Relaxed structures from a DFT study of these cases:
- tricarbonyl(trimethylenemethane)ruthenium adsorbed on a full inhibitor layer of ethanol (bound by EtOH + OH* → C2H5O* + H2O; 4.7 per nm²) on amorphous Ta2O5 with 4.7 OH per nm²
- the reaction [C2H5O]* + Ru(tmm)(CO)3 → [C2H5O]Ru(tmm)(CO)2* + CO (Ru(tmm)(CO)3 = tricarbonyl(trimethylenemethane)ruthenium) at a full inhibitor layer of ethanol (bound by EtOH + OH* → C2H5O* + H2O; 4.7 per nm²) on amorphous Ta2O5 with 4.7 OH per nm²
- the reaction Ru(tmm)(CO)3 → Ru(tmm)(CO)2* + CO (Ru(tmm)(CO)3 = tricarbonyl(trimethylenemethane)ruthenium) at a full inhibitor layer of ethanol (bound by EtOH + OH* → C2H5O* + H2O; 4.7 per nm²) on amorphous Ta2O5 with 4.7 OH per nm²
- tricarbonyl(trimethylenemethane)ruthenium adsorbed on a full inhibitor layer of ethanol (bound by EtOH + OH* → C2H5O* + H2O; 4.7 per nm²), less one molecule per cell, on amorphous Ta2O5 with 4.7 OH per nm²
- the reaction O-H* + Ru(tmm)(CO)3 → O-Ru(CO)3(tmm·H)* (Ru(tmm)(CO)3 = tricarbonyl(trimethylenemethane)ruthenium) at a full inhibitor layer of ethanol (bound by EtOH + OH* → C2H5O* + H2O; 4.7 per nm²), less one molecule per cell, on amorphous Ta2O5 with 4.7 OH per nm²
- the reaction [C2H5O]* + Ru(tmm)(CO)3 → [C2H5O]Ru(tmm)(CO)2* + CO (Ru(tmm)(CO)3 = tricarbonyl(trimethylenemethane)ruthenium) at a full inhibitor layer of ethanol (bound by EtOH + OH* → C2H5O* + H2O; 4.7 per nm²), less one molecule per cell, on amorphous Ta2O5 with 4.7 OH per nm²
- the reaction Ru(tmm)(CO)3 → Ru(tmm)(CO)2* + CO (Ru(tmm)(CO)3 = tricarbonyl(trimethylenemethane)ruthenium) at a full inhibitor layer of ethanol (bound by EtOH + OH* → C2H5O* + H2O; 4.7 per nm²), less one molecule per cell, on amorphous Ta2O5 with 4.7 OH per nm²

They can include metastable forms and reference structures, such as a clean host or a free molecule. Learned potentials proposed many of the starting structures, and made any amorphous part.

A slab (C19H42O69RuTa24), relaxed in r2SCAN+rVV10 with the first 49 atoms held:
155
Lattice="11.1278 0 0 -0.443 11.4116 0 0 0 30" pbc="T T F"
H 3.724 9.519 6
H 2.882 7.387 6.176
O 2.842 9.295 6.318
O 2.924 6.495 6.567
H 0.595 9.244 6.573
H 1.854 0.684 7.546
O 0.745 9.534 7.479
H 6.773 5.905 7.679
O 9.882 7.999 7.74
O 7.698 6.181 7.752
O 4.599 10.291 7.785
O 2.536 0.328 8.125
O 4.84 5.154 8.054
Ta 2.679 9.712 8.248
Ta 3.183 6.081 8.387
O 7.596 0.341 8.471
O 9.711 10.951 8.577
H 5.228 4.593 8.747
O 1.61 5.16 8.701
O 10.525 2.332 8.774
O 10.202 5.142 8.752
Ta 9.133 6.652 8.841
O 3.209 7.957 8.753
Ta 5.841 0.005 9.033
O 1.934 2.64 8.963
Ta 10.502 9.309 9.037
O 4.866 1.625 9.154
Ta 9.224 1.087 9.33
Ta 0.371 3.85 9.551
O 7.918 2.576 9.663
O 1.227 9.525 9.707
Ta 3.028 1.444 9.814
O 8.508 8.423 9.819
O 3.427 10.754 9.916
O -0.254 7.551 10.129
O 3.652 5.793 10.381
O 8.093 5.995 10.474
O 5.946 4.169 10.618
O 5.814 10.594 10.649
Ta 7.89 4.029 10.814
O 9.86 3.814 10.904
O 9.649 0.663 11.041
O 5.704 8.032 10.97
O 10.435 9.963 11.014
O 1.763 1.004 11.234
O 3.557 2.826 11.165
O 1.224 3.877 11.188
Ta 7.494 7.897 11.373
O 2.809 8.551 11.393
Ta 4.325 4.615 11.552
Ta 0.816 8.404 11.557
Ta 4.372 9.52 11.62
Ta -0.205 11.395 12.213
O 1.241 6.742 12.404
O -0.043 2.02 12.548
O 7.727 9.404 12.456
O 3.765 11.214 12.501
O 8.011 3.518 12.588
Ta 1.951 2.722 12.706
O 1.004 9.985 12.721
O 10.24 8.11 12.76
Ta 10.069 3.601 12.949
O 2.92 4.614 12.936
O 5.369 5.545 12.883
O 9.949 5.452 12.969
O 7.698 6.84 13.012
O 4.796 9.022 13.379
O 3.575 2.303 13.668
O 9.697 11.11 13.69
O 1.627 0.885 13.78
O 0.774 3.929 13.796
Ta 3.475 0.39 14.073
Ta 1.77 5.843 14.06
Ta 9.665 6.995 14.089
Ta 8.205 10.133 14.173
Ta 6.47 5.983 14.327
O 2.971 7.274 14.305
O 6.615 11.143 14.259
O 9.442 3.198 14.73
O 0.152 6.603 14.966
O 8.666 8.476 14.98
O 2.914 10.11 15.009
O 8.32 5.686 15.153
Ta 4.021 8.571 15.193
O 6.248 4.331 15.258
O 5.603 7.254 15.286
O 4.817 0.807 15.462
O 2.431 5.01 15.633
H 3.788 3.496 15.781
Ta 8.007 3.742 15.799
H 11.083 0.232 16.019
O 7.354 2.006 16.037
Ta 6.498 0.283 16.062
O 8.066 10.837 16.142
C 2.989 3.954 16.371
O 5.388 9.716 16.436
H 2.21 3.193 16.524
H 0.735 8.995 16.472
O 3.222 8.03 16.817
C 10.595 0.325 16.992
H 0.04 4.595 16.985
H 10.195 1.338 17.077
H 1.655 6.762 17.1
H 9.46 9.69 17.107
C 9.056 10.706 17.164
H 6.041 7.977 17.335
O 8.542 4.148 17.545
H 4.294 5.209 17.532
C 2.068 7.678 17.534
C 1.043 8.792 17.5
C 5.942 9.029 17.597
O 2.947 0.896 17.719
C 3.53 4.445 17.698
H 9.283 6.056 17.724
H 0.222 0.181 17.767
H 6.944 9.424 17.756
H 1.451 9.712 17.921
O 6.496 0.481 17.964
C 10.865 4.615 18.034
H 0.162 8.5 18.079
H 8.566 10.823 18.135
H 3.982 3.616 18.244
C 9.43 5.068 18.177
H 2.741 4.876 18.316
H -0.128 3.62 18.464
H 8.137 1.538 18.604
H 6.198 3.08 18.59
H 0.396 5.309 18.561
H 2.361 7.45 18.569
C 2.66 0.976 18.822
H 4.186 8.624 18.792
C 5.103 9.202 18.846
C 7.164 1.198 18.976
H 4.863 10.253 18.992
H 9.133 5.121 19.228
C 6.342 2.389 19.421
H 5.682 8.855 19.707
H 7.351 0.519 19.819
H 5.362 2.072 19.783
H 6.856 2.924 20.223
O 10.266 1.156 20.322
H 2.506 9.722 20.319
C 0.28 1.12 20.417
Ru 2.167 1.032 20.674
H 4.334 11.284 20.843
C 2.428 2.91 20.93
C 1.888 10.236 21.045
O 2.602 4.024 21.122
H 0.948 9.762 21.297
C 4.122 0.36 21.553
C 2.523 11.07 22.019
H 4.58 1.097 22.2
C 2.078 0.431 22.831
H 0.687 11.408 23.125
H 2.497 1.164 23.509

A slab (C19H42O69RuTa24), relaxed in r2SCAN+rVV10 with the first 49 atoms held:
155
Lattice="11.1278 0 0 -0.443 11.4116 0 0 0 30" pbc="T T F"
H 3.724 9.519 6
H 2.882 7.387 6.176
O 2.842 9.295 6.318
O 2.924 6.495 6.567
H 0.595 9.244 6.573
H 1.854 0.684 7.546
O 0.745 9.534 7.479
H 6.773 5.905 7.679
O 9.882 7.999 7.74
O 7.698 6.181 7.752
O 4.599 10.291 7.785
O 2.536 0.328 8.125
O 4.84 5.154 8.054
Ta 2.679 9.712 8.248
Ta 3.183 6.081 8.387
O 7.596 0.341 8.471
O 9.711 10.951 8.577
H 5.228 4.593 8.747
O 1.61 5.16 8.701
O 10.525 2.332 8.774
O 10.202 5.142 8.752
Ta 9.133 6.652 8.841
O 3.209 7.957 8.753
Ta 5.841 0.005 9.033
O 1.934 2.64 8.963
Ta 10.502 9.309 9.037
O 4.866 1.625 9.154
Ta 9.224 1.087 9.33
Ta 0.371 3.85 9.551
O 7.918 2.576 9.663
O 1.227 9.525 9.707
Ta 3.028 1.444 9.814
O 8.508 8.423 9.819
O 3.427 10.754 9.916
O -0.254 7.551 10.129
O 3.652 5.793 10.381
O 8.093 5.995 10.474
O 5.946 4.169 10.618
O 5.814 10.594 10.649
Ta 7.89 4.029 10.814
O 9.86 3.814 10.904
O 9.649 0.663 11.041
O 5.704 8.032 10.97
O 10.435 9.963 11.014
O 1.763 1.004 11.234
O 3.557 2.826 11.165
O 1.224 3.877 11.188
Ta 7.494 7.897 11.373
O 2.809 8.551 11.393
Ta 4.324 4.615 11.55
Ta 0.818 8.403 11.56
Ta 4.372 9.518 11.625
Ta -0.207 11.394 12.214
O 1.256 6.748 12.421
O -0.042 2.017 12.546
O 7.732 9.4 12.46
O 3.771 11.217 12.506
O 8.008 3.516 12.587
Ta 1.952 2.721 12.704
O 1.005 9.985 12.72
O 10.25 8.106 12.77
O 2.923 4.614 12.938
O 5.367 5.561 12.867
Ta 10.066 3.598 12.95
O 9.941 5.45 12.967
O 7.703 6.84 13.01
O 4.786 9.013 13.381
O 3.572 2.307 13.682
O 9.695 11.11 13.69
O 1.628 0.882 13.779
O 0.769 3.928 13.786
Ta 3.477 0.392 14.076
Ta 1.762 5.831 14.073
Ta 9.661 6.991 14.092
Ta 8.202 10.137 14.18
Ta 6.472 5.981 14.312
O 6.602 11.133 14.259
O 2.945 7.283 14.352
O 9.445 3.19 14.729
O 0.139 6.569 14.97
O 8.663 8.477 14.982
O 2.921 10.117 15.021
O 6.256 4.304 15.201
O 8.311 5.688 15.155
Ta 4.02 8.571 15.211
O 5.59 7.236 15.274
O 4.803 0.806 15.491
O 2.436 4.987 15.629
H 4.02 3.714 15.736
Ta 7.999 3.736 15.788
O 7.353 1.998 16.049
Ta 6.492 0.273 16.072
H 11.097 0.32 16.092
O 8.068 10.862 16.138
H 1.876 2.45 16.155
H 0.752 8.736 16.234
C 3.234 4.11 16.383
O 5.425 9.703 16.449
O 3.246 8.057 16.856
C 10.537 0.453 17.02
H 10.091 1.45 17.007
C 2.413 2.971 16.953
H 1.817 6.635 17.14
H 3.713 4.683 17.19
H 9.478 9.798 17.184
C 9.033 10.798 17.19
H -0.097 5.125 17.336
H 6.083 7.921 17.25
C 0.938 8.598 17.301
H 3.078 2.261 17.449
O 8.504 4.189 17.529
C 2.08 7.627 17.518
C 6.047 8.965 17.551
H 7.074 9.316 17.636
H 1.678 3.328 17.677
H 8.816 6.216 17.676
H 1.161 9.569 17.743
H 0.028 8.205 17.762
H 0.107 0.402 17.859
O 6.465 0.489 17.973
H 5.878 3.09 18.099
H 8.504 10.925 18.139
C 9.074 5.3 18.22
C 10.571 5.134 18.327
H 2.146 0.234 18.373
H 7.944 1.759 18.619
H 2.31 7.531 18.587
H 10.815 4.201 18.839
H 4.285 8.789 18.777
C 6.949 1.412 18.925
H -0.128 5.961 18.897
C 5.322 9.103 18.871
H 3.337 10.973 18.86
C 6.008 2.592 19.061
C 2.869 0.064 19.16
H 8.603 5.338 19.206
H 5.368 10.122 19.246
H 5.029 2.267 19.412
H 5.81 8.445 19.595
H 6.411 3.317 19.772
H 7.057 0.892 19.886
H 0.881 1.677 19.902
O 10.012 9.624 20.01
C 2.902 0.977 20.258
C -0.119 10.031 20.404
C 1.63 1.489 20.662
H 4.706 0.105 21.085
Ru 1.528 10.72 21.085
C 2.435 9.039 21.18
C 3.777 0.608 21.327
O 2.996 8.045 21.257
H 1.571 2.101 21.553
H 3.776 1.2 22.234
C 0.977 10.763 22.914
O 0.666 10.834 24.013

A slab (C19H42O69RuTa24), relaxed in r2SCAN+rVV10 with the first 49 atoms held:
155
Lattice="11.1278 0 0 -0.443 11.4116 0 0 0 30" pbc="T T F"
H 3.724 9.519 6
H 2.882 7.387 6.176
O 2.842 9.295 6.318
O 2.924 6.495 6.567
H 0.595 9.244 6.573
H 1.854 0.684 7.546
O 0.745 9.534 7.479
H 6.773 5.905 7.679
O 9.882 7.999 7.74
O 7.698 6.181 7.752
O 4.599 10.291 7.785
O 2.536 0.328 8.125
O 4.84 5.154 8.054
Ta 2.679 9.712 8.248
Ta 3.183 6.081 8.387
O 7.596 0.341 8.471
O 9.711 10.951 8.577
H 5.228 4.593 8.747
O 1.61 5.16 8.701
O 10.525 2.332 8.774
O 10.202 5.142 8.752
Ta 9.133 6.652 8.841
O 3.209 7.957 8.753
Ta 5.841 0.005 9.033
O 1.934 2.64 8.963
Ta 10.502 9.309 9.037
O 4.866 1.625 9.154
Ta 9.224 1.087 9.33
Ta 0.371 3.85 9.551
O 7.918 2.576 9.663
O 1.227 9.525 9.707
Ta 3.028 1.444 9.814
O 8.508 8.423 9.819
O 3.427 10.754 9.916
O -0.254 7.551 10.129
O 3.652 5.793 10.381
O 8.093 5.995 10.474
O 5.946 4.169 10.618
O 5.814 10.594 10.649
Ta 7.89 4.029 10.814
O 9.86 3.814 10.904
O 9.649 0.663 11.041
O 5.704 8.032 10.97
O 10.435 9.963 11.014
O 1.763 1.004 11.234
O 3.557 2.826 11.165
O 1.224 3.877 11.188
Ta 7.494 7.897 11.373
O 2.809 8.551 11.393
Ta 4.326 4.616 11.552
Ta 0.816 8.405 11.557
Ta 4.371 9.521 11.619
Ta -0.208 11.395 12.215
O 1.242 6.742 12.402
O -0.044 2.019 12.547
O 7.728 9.403 12.457
O 3.765 11.214 12.501
O 8.01 3.518 12.588
Ta 1.95 2.72 12.705
O 1.003 9.985 12.721
O 10.24 8.11 12.76
O 2.921 4.613 12.936
O 5.368 5.549 12.882
Ta 10.068 3.6 12.952
O 9.949 5.452 12.966
O 7.698 6.84 13.01
O 4.794 9.023 13.378
O 3.574 2.3 13.667
O 9.694 11.111 13.692
O 1.623 0.885 13.781
O 0.774 3.929 13.795
Ta 3.472 0.388 14.074
Ta 1.772 5.841 14.057
Ta 9.666 6.992 14.088
Ta 8.205 10.129 14.175
Ta 6.469 5.988 14.327
O 2.97 7.274 14.304
O 6.608 11.13 14.261
O 9.444 3.205 14.734
O 0.154 6.602 14.962
O 8.667 8.472 14.979
O 2.905 10.105 15.007
O 8.318 5.687 15.152
Ta 4.019 8.573 15.191
O 6.24 4.338 15.259
O 5.609 7.266 15.283
O 4.808 0.803 15.466
O 2.432 5.008 15.631
H 3.784 3.49 15.77
Ta 7.997 3.741 15.797
O 7.347 2.001 16.002
H 11.102 0.189 16.078
Ta 6.493 0.278 16.061
O 8.057 10.823 16.146
C 2.984 3.945 16.362
H 0.715 8.917 16.43
O 5.367 9.724 16.45
H 2.202 3.185 16.508
O 3.228 8.021 16.818
H -0.087 4.884 16.889
C 10.577 0.298 17.029
H 10.169 1.311 17.077
H 1.684 6.733 17.116
H 9.435 9.665 17.121
C 9.033 10.681 17.179
H 5.889 7.957 17.378
H 4.279 5.199 17.534
C 2.076 7.664 17.533
C 1.032 8.76 17.463
O 8.499 4.123 17.554
C 5.882 9.019 17.618
C 3.527 4.423 17.693
H 0.171 0.173 17.839
O 2.935 0.864 17.753
H 6.917 9.33 17.758
H 1.427 9.704 17.842
C 10.822 4.693 17.942
O 6.522 0.496 17.956
H 9.121 6.024 18.003
H 0.159 8.477 18.059
H 8.529 10.793 18.143
H 3.995 3.591 18.222
H -0.064 3.653 18.169
H 2.737 4.833 18.325
C 9.377 4.991 18.266
H 0.344 5.335 18.541
H 8.141 1.596 18.572
H 2.365 7.465 18.576
H 6.139 3.042 18.737
H 4.034 8.983 18.729
C 2.61 1.014 18.838
C 5.072 9.273 18.873
C 7.206 1.19 18.972
H 5.117 10.321 19.157
H 9.169 4.842 19.329
C 6.35 2.312 19.52
H 5.49 8.666 19.682
H 7.464 0.48 19.77
H 5.403 1.923 19.901
O 10.262 1.947 20.204
C 0.239 1.672 20.338
H 6.872 2.823 20.332
H 1.77 9.756 20.288
Ru 2.051 1.171 20.667
H 3.879 10.864 20.9
C 2.716 2.939 20.973
C 1.257 10.392 20.999
O 3.132 3.981 21.198
H 0.225 10.138 21.208
C 3.768 0.067 21.599
C 2.025 11.049 22.011
H 4.356 0.672 22.277
C 1.744 0.582 22.806
H 0.712 0.368 23.057
H 2.289 1.194 23.513

A slab (C12H36O66Ta24), relaxed in r2SCAN+rVV10 with the first 49 atoms held:
138
Lattice="11.1278 0 0 -0.443 11.4116 0 0 0 27.5" pbc="T T F"
H 3.724 9.519 6
H 2.882 7.387 6.176
O 2.842 9.295 6.318
O 2.924 6.495 6.567
H 0.595 9.244 6.573
H 1.854 0.684 7.546
O 0.745 9.534 7.479
H 6.773 5.905 7.679
O 9.882 7.999 7.74
O 7.698 6.181 7.752
O 4.599 10.291 7.785
O 2.536 0.328 8.125
O 4.84 5.154 8.054
Ta 2.679 9.712 8.248
Ta 3.183 6.081 8.387
O 7.596 0.341 8.471
O 9.711 10.951 8.577
H 5.228 4.593 8.747
O 1.61 5.16 8.701
O 10.525 2.332 8.774
O 10.202 5.142 8.752
Ta 9.133 6.652 8.841
O 3.209 7.957 8.753
Ta 5.841 0.005 9.033
O 1.934 2.64 8.963
Ta 10.502 9.309 9.037
O 4.866 1.625 9.154
Ta 9.224 1.087 9.33
Ta 0.371 3.85 9.551
O 7.918 2.576 9.663
O 1.227 9.525 9.707
Ta 3.028 1.444 9.814
O 8.508 8.423 9.819
O 3.427 10.754 9.916
O -0.254 7.551 10.129
O 3.652 5.793 10.381
O 8.093 5.995 10.474
O 5.946 4.169 10.618
O 5.814 10.594 10.649
Ta 7.89 4.029 10.814
O 9.86 3.814 10.904
O 9.649 0.663 11.041
O 5.704 8.032 10.97
O 10.435 9.963 11.014
O 1.763 1.004 11.234
O 3.557 2.826 11.165
O 1.224 3.877 11.188
Ta 7.494 7.897 11.373
O 2.809 8.551 11.393
Ta 4.326 4.616 11.551
Ta 0.817 8.402 11.557
Ta 4.373 9.518 11.621
Ta -0.207 11.392 12.214
O 1.243 6.743 12.407
O 7.723 9.405 12.457
O 3.772 11.213 12.506
O -0.04 2.017 12.55
O 8.01 3.518 12.589
Ta 1.954 2.72 12.704
O 1 9.983 12.723
O 10.237 8.106 12.757
O 2.923 4.612 12.939
O 5.365 5.561 12.873
Ta 10.069 3.598 12.952
O 9.95 5.449 12.973
O 7.701 6.841 13.01
O 4.797 9.016 13.377
O 3.582 2.3 13.666
O 9.689 11.11 13.688
O 1.632 0.882 13.783
O 0.775 3.926 13.796
Ta 3.479 0.391 14.077
Ta 1.771 5.84 14.063
Ta 9.665 6.995 14.089
Ta 8.197 10.135 14.175
Ta 6.468 5.987 14.32
O 2.977 7.264 14.311
O 6.595 11.134 14.268
O 9.439 3.196 14.731
O 0.152 6.607 14.964
O 8.666 8.479 14.977
O 2.917 10.103 15.002
O 8.313 5.685 15.15
O 6.236 4.327 15.232
Ta 4.025 8.568 15.197
O 5.609 7.256 15.287
O 4.788 0.801 15.508
O 2.421 5.001 15.638
H 3.786 3.496 15.782
Ta 7.988 3.739 15.786
H 11.053 0.37 16.018
O 7.336 2.005 16.025
Ta 6.489 0.276 16.073
O 8.071 10.849 16.136
C 2.974 3.937 16.369
O 5.389 9.71 16.447
H 2.199 3.167 16.5
H 0.749 9.016 16.456
O 3.226 8.028 16.818
C 10.557 0.428 16.989
H -0.03 4.753 17.006
H 10.095 1.414 17.073
H 1.645 6.78 17.097
H 9.535 9.756 17.059
C 9.077 10.746 17.144
H 6.032 7.961 17.332
O 8.492 4.158 17.539
C 2.065 7.691 17.53
C 1.054 8.818 17.486
H 4.257 5.177 17.572
C 5.953 9.014 17.6
C 3.492 4.408 17.712
H 9.12 6.109 17.688
H 6.965 9.392 17.739
H 0.187 0.332 17.771
H 1.475 9.736 17.901
O 6.539 0.469 17.967
C 10.776 4.767 18.05
H 0.17 8.541 18.067
H 8.589 10.809 18.122
C 9.316 5.142 18.164
H 3.933 3.568 18.25
H 2.69 4.827 18.322
H 10.958 3.786 18.492
H 8.148 1.567 18.609
H 0.259 5.502 18.578
H 2.351 7.468 18.567
H 6.141 3.007 18.749
H 4.171 8.711 18.781
C 5.144 9.185 18.868
C 7.207 1.157 18.996
H 5.012 10.236 19.113
H 9 5.199 19.209
C 6.344 2.278 19.535
H 5.689 8.704 19.685
H 7.45 0.441 19.793
H 5.394 1.889 19.905
H 6.855 2.79 20.353

A slab (C12H36O66Ta24), relaxed in r2SCAN+rVV10 with the first 49 atoms held:
138
Lattice="11.1278 0 0 -0.443 11.4116 0 0 0 27.5" pbc="T T F"
H 3.724 9.519 6
H 2.882 7.387 6.176
O 2.842 9.295 6.318
O 2.924 6.495 6.567
H 0.595 9.244 6.573
H 1.854 0.684 7.546
O 0.745 9.534 7.479
H 6.773 5.905 7.679
O 9.882 7.999 7.74
O 7.698 6.181 7.752
O 4.599 10.291 7.785
O 2.536 0.328 8.125
O 4.84 5.154 8.054
Ta 2.679 9.712 8.248
Ta 3.183 6.081 8.387
O 7.596 0.341 8.471
O 9.711 10.951 8.577
H 5.228 4.593 8.747
O 1.61 5.16 8.701
O 10.525 2.332 8.774
O 10.202 5.142 8.752
Ta 9.133 6.652 8.841
O 3.209 7.957 8.753
Ta 5.841 0.005 9.033
O 1.934 2.64 8.963
Ta 10.502 9.309 9.037
O 4.866 1.625 9.154
Ta 9.224 1.087 9.33
Ta 0.371 3.85 9.551
O 7.918 2.576 9.663
O 1.227 9.525 9.707
Ta 3.028 1.444 9.814
O 8.508 8.423 9.819
O 3.427 10.754 9.916
O -0.254 7.551 10.129
O 3.652 5.793 10.381
O 8.093 5.995 10.474
O 5.946 4.169 10.618
O 5.814 10.594 10.649
Ta 7.89 4.029 10.814
O 9.86 3.814 10.904
O 9.649 0.663 11.041
O 5.704 8.032 10.97
O 10.435 9.963 11.014
O 1.763 1.004 11.234
O 3.557 2.826 11.165
O 1.224 3.877 11.188
Ta 7.494 7.897 11.373
O 2.809 8.551 11.393
Ta 4.324 4.616 11.552
Ta 0.816 8.401 11.559
Ta 4.371 9.524 11.615
Ta -0.207 11.392 12.215
O 1.24 6.748 12.419
O -0.041 2.017 12.548
O 7.725 9.402 12.461
O 3.765 11.219 12.501
O 8.01 3.519 12.588
Ta 1.953 2.719 12.705
O 1 9.98 12.722
O 10.23 8.107 12.754
Ta 10.068 3.596 12.948
O 2.92 4.609 12.938
O 5.368 5.546 12.88
O 9.953 5.448 12.973
O 7.694 6.838 13.01
O 4.809 9.037 13.373
O 3.567 2.302 13.689
O 9.693 11.106 13.69
O 1.625 0.876 13.779
O 0.772 3.927 13.791
Ta 3.473 0.382 14.077
Ta 1.767 5.833 14.071
Ta 9.666 6.993 14.087
Ta 8.202 10.13 14.179
Ta 6.472 5.975 14.324
O 3.014 7.239 14.268
O 6.612 11.143 14.264
O 9.438 3.176 14.725
O 0.154 6.614 14.969
O 8.66 8.468 14.982
O 2.913 10.09 14.988
O 8.32 5.671 15.136
O 6.25 4.315 15.24
Ta 4.027 8.548 15.172
O 5.603 7.238 15.301
O 4.797 0.793 15.493
O 2.416 5.019 15.648
Ta 8.004 3.725 15.793
H 3.884 3.634 15.917
H 11.1 0.191 16.049
Ta 6.488 0.262 16.074
O 7.341 1.997 16.066
H 1.639 2.508 16.091
O 8.065 10.829 16.151
O 5.385 9.706 16.438
C 3.06 4.088 16.478
H 1.148 8.526 16.695
O 3.142 8.085 16.784
C 2.087 3.021 16.945
C 10.588 0.329 17.003
H 10.185 1.344 17.024
H 9.44 9.7 17.172
C 9.041 10.721 17.189
H 3.487 4.626 17.334
H 10.165 5.46 17.319
H 6.013 7.958 17.333
C 1.916 8.297 17.443
H 1.278 3.46 17.534
O 8.559 4.171 17.527
H 8.127 6.866 17.454
H 2.609 2.283 17.561
H 1.395 6.22 17.588
C 5.927 9.009 17.602
H 0.195 0.232 17.806
H 6.934 9.389 17.764
O 6.485 0.457 17.972
C 9.384 5.222 18.048
H 2.022 9.177 18.092
H 8.531 10.871 18.146
H 5.707 2.995 18.215
C 1.523 7.077 18.25
C 8.552 6.444 18.366
H 7.87 1.812 18.643
H 9.177 7.208 18.834
H 0.583 7.264 18.776
H 4.16 8.617 18.782
H 9.866 4.823 18.945
C 5.093 9.167 18.856
C 6.915 1.371 18.953
H 2.289 6.838 18.99
H 7.743 6.191 19.053
H 4.887 10.215 19.062
C 5.878 2.459 19.151
H 4.93 2.029 19.477
H 5.665 8.759 19.694
H 7.082 0.823 19.889
H 6.215 3.176 19.903

A slab (C18H42O68RuTa24), relaxed in r2SCAN+rVV10 with the first 49 atoms held:
153
Lattice="11.1278 0 0 -0.443 11.4116 0 0 0 30" pbc="T T F"
H 3.724 9.519 6
H 2.882 7.387 6.176
O 2.842 9.295 6.318
O 2.924 6.495 6.567
H 0.595 9.244 6.573
H 1.854 0.684 7.546
O 0.745 9.534 7.479
H 6.773 5.905 7.679
O 9.882 7.999 7.74
O 7.698 6.181 7.752
O 4.599 10.291 7.785
O 2.536 0.328 8.125
O 4.84 5.154 8.054
Ta 2.679 9.712 8.248
Ta 3.183 6.081 8.387
O 7.596 0.341 8.471
O 9.711 10.951 8.577
H 5.228 4.593 8.747
O 1.61 5.16 8.701
O 10.525 2.332 8.774
O 10.202 5.142 8.752
Ta 9.133 6.652 8.841
O 3.209 7.957 8.753
Ta 5.841 0.005 9.033
O 1.934 2.64 8.963
Ta 10.502 9.309 9.037
O 4.866 1.625 9.154
Ta 9.224 1.087 9.33
Ta 0.371 3.85 9.551
O 7.918 2.576 9.663
O 1.227 9.525 9.707
Ta 3.028 1.444 9.814
O 8.508 8.423 9.819
O 3.427 10.754 9.916
O -0.254 7.551 10.129
O 3.652 5.793 10.381
O 8.093 5.995 10.474
O 5.946 4.169 10.618
O 5.814 10.594 10.649
Ta 7.89 4.029 10.814
O 9.86 3.814 10.904
O 9.649 0.663 11.041
O 5.704 8.032 10.97
O 10.435 9.963 11.014
O 1.763 1.004 11.234
O 3.557 2.826 11.165
O 1.224 3.877 11.188
Ta 7.494 7.897 11.373
O 2.809 8.551 11.393
Ta 4.327 4.611 11.55
Ta 0.81 8.433 11.563
Ta 4.381 9.508 11.626
Ta 0.23 0.009 12.204
O 1.303 6.797 12.534
O 7.742 9.398 12.456
O 3.793 11.213 12.471
O -0.06 2.036 12.564
O 7.978 3.474 12.564
Ta 1.932 2.727 12.695
O 0.999 9.992 12.704
O 5.364 5.568 12.848
O 10.253 8.073 12.758
Ta 9.986 3.576 13.022
O 2.93 4.621 13.005
O 9.898 5.425 12.984
O 7.687 6.834 13.017
O 4.795 8.996 13.391
O 3.581 2.291 13.619
O 1.631 0.875 13.739
O 9.711 11.119 13.678
O 0.77 3.929 13.815
Ta 3.493 0.388 14.035
Ta 1.715 5.802 14.101
Ta 9.615 6.989 14.094
Ta 8.212 10.166 14.168
O 6.67 11.225 14.216
Ta 6.481 5.933 14.31
O 2.951 7.16 14.617
O 9.33 3.24 14.751
O 0.1 6.545 14.943
O 2.923 10.076 14.892
O 6.313 4.173 15.046
O 8.653 8.491 14.964
O 8.281 5.725 15.226
Ta 4.033 8.56 15.222
H 3.673 3.791 15.269
O 5.531 7.125 15.289
O 4.868 0.762 15.404
H 1.673 2.321 15.63
Ta 7.922 3.787 15.976
O 2.14 4.998 15.979
H -0.244 10.891 15.999
Ta 6.546 0.279 16.067
O 8.11 10.891 16.136
O 7.424 1.998 16.203
C 3.054 3.905 16.16
H 10.668 1.093 16.314
O 5.633 9.658 16.319
C 2.33 2.604 16.451
H 3.064 1.81 16.622
C 10.828 0.102 16.744
H 7.263 8.534 16.907
H 3.731 4.162 16.984
O 3.303 8.622 17.001
O 9.908 3.893 17.24
H 1.982 10.166 17.151
C 9.077 10.907 17.195
H 1.711 2.685 17.342
O 0.081 8.267 17.334
C 6.28 8.79 17.311
H 5.694 7.877 17.352
C 10.817 4.588 17.517
C 0.576 7.234 17.463
H 9.221 9.88 17.544
H 0.368 0.197 17.604
H 3.644 10.56 17.601
O 7.406 4.509 17.65
C 2.866 9.792 17.68
O 6.256 0.478 17.93
H 9.092 0.085 18.013
Ru 1.197 5.523 17.972
H 8.597 6.099 18.183
H 5.121 2.837 18.466
C 7.767 5.504 18.585
H 3.969 5.634 18.608
H 6.905 6.172 18.696
C 6.39 9.312 18.727
H 7.119 10.107 18.849
H 7.362 1.904 18.889
H 2.935 3.438 18.977
C 6.473 1.282 19.059
C 3.1 6.101 19.062
C 2.535 9.575 19.141
H 5.431 9.658 19.108
C 5.261 2.155 19.306
H 3.179 7.154 19.275
H 6.713 8.464 19.339
H 1.725 8.859 19.271
H 4.367 1.538 19.412
C 2.06 3.943 19.363
H 2.211 10.53 19.565
H 3.4 9.236 19.712
H 1.306 3.314 19.823
H 8.985 4.215 19.813
C 2.185 5.293 19.79
H 6.669 0.631 19.921
C 8.137 4.894 19.921
C 0.922 5.922 20.086
H 5.382 2.745 20.216
H 7.294 4.339 20.334
H 0.915 6.975 20.345
H 0.157 5.325 20.568
H 8.414 5.68 20.626
